Relaxed crystal structures

Ge2AsP3 (Pnma), relaxed in r2SCAN:
{"group": "Pnma", "cell": {"a": 10.523, "b": 3.562, "c": 14.868}, "sites": [["Ge", "4c", 0.1647, 0.25, 0.2682], ["Ge", "4c", 0.3842, 0.75, 0.1549], ["P", "4c", 0.3005, 0.75, 0.3004], ["P", "4c", 0.5144, 0.25, 0.1159], ["P", "4c", 0.087, 0.25, 0.1165], ["As", "4c", 0.2024, 0.75, 0.0499]]}

Ge2AsP3 (Pnma), relaxed in r2SCAN:
{"group": "Pnma", "cell": {"a": 10.584, "b": 3.546, "c": 15.266}, "sites": [["Ge", "4c", 0.1677, 0.25, 0.2701], ["Ge", "4c", 0.379, 0.75, 0.1559], ["P", "4c", 0.3043, 0.75, 0.2994], ["As", "4c", 0.5159, 0.25, 0.1091], ["P", "4c", 0.093, 0.25, 0.1208], ["P", "4c", 0.2012, 0.75, 0.0634]]}

GeP2 (Pbam), relaxed in r2SCAN:
{"group": "Pbam", "cell": {"a": 14.948, "b": 10.374, "c": 3.505}, "sites": [["Ge", "4g", 0.2701, 0.1998, 0], ["Ge", "4h", 0.1529, 0.4172, 0.5], ["P", "4h", 0.2996, 0.3402, 0.5], ["P", "4g", 0.1124, 0.5504, 0], ["P", "4g", 0.1171, 0.1246, 0], ["P", "4h", 0.0583, 0.2354, 0.5]]}

GeP2 (Cmc21), relaxed in r2SCAN:
{"group": "Cmc2_1", "cell": {"a": 3.497, "b": 15.017, "c": 10.805}, "sites": [["Ge", "4a", 0, 0.0231, 0.1638], ["Ge", "4a", 0, 0.4168, 0.3808], ["P", "4a", 0, 0.5601, 0.2957], ["P", "4a", 0, 0.8715, 0.5048], ["P", "4a", 0, 0.8688, 0.1038], ["P", "4a", 0, 0.3153, 0.2152]]}

GeP2 (C2/m), relaxed in r2SCAN:
{"group": "C2/m", "cell": {"a": 29.811, "b": 3.502, "c": 10.457, "beta": 93.03}, "sites": [["Ge", "4i", 0.1357, 0, 0.8187], ["Ge", "4i", 0.5778, 0, 0.5926], ["Ge", "4i", 0.115, 0, 0.3151], ["Ge", "4i", 0.6727, 0, 0.1063], ["P", "4i", 0.6513, 0, 0.6822], ["P", "4i", 0.0571, 0, 0.458], ["P", "4i", 0.0589, 0, 0.8796], ["P", "4i", 0.5297, 0, 0.7645], ["P", "4i", 0.5993, 0, 0.1742], ["P", "4i", 0.1936, 0, 0.9784], ["P", "4i", 0.1921, 0, 0.3983], ["P", "4i", 0.7211, 0, 0.2916]]}

GeP2 (P-421m), relaxed in r2SCAN:
{"group": "P-42_1m", "cell": {"a": 5, "c": 5.211}, "sites": [["Ge", "2a", 0, 0, 0], ["P", "4e", 0.1561, 0.6561, 0.2684]]}
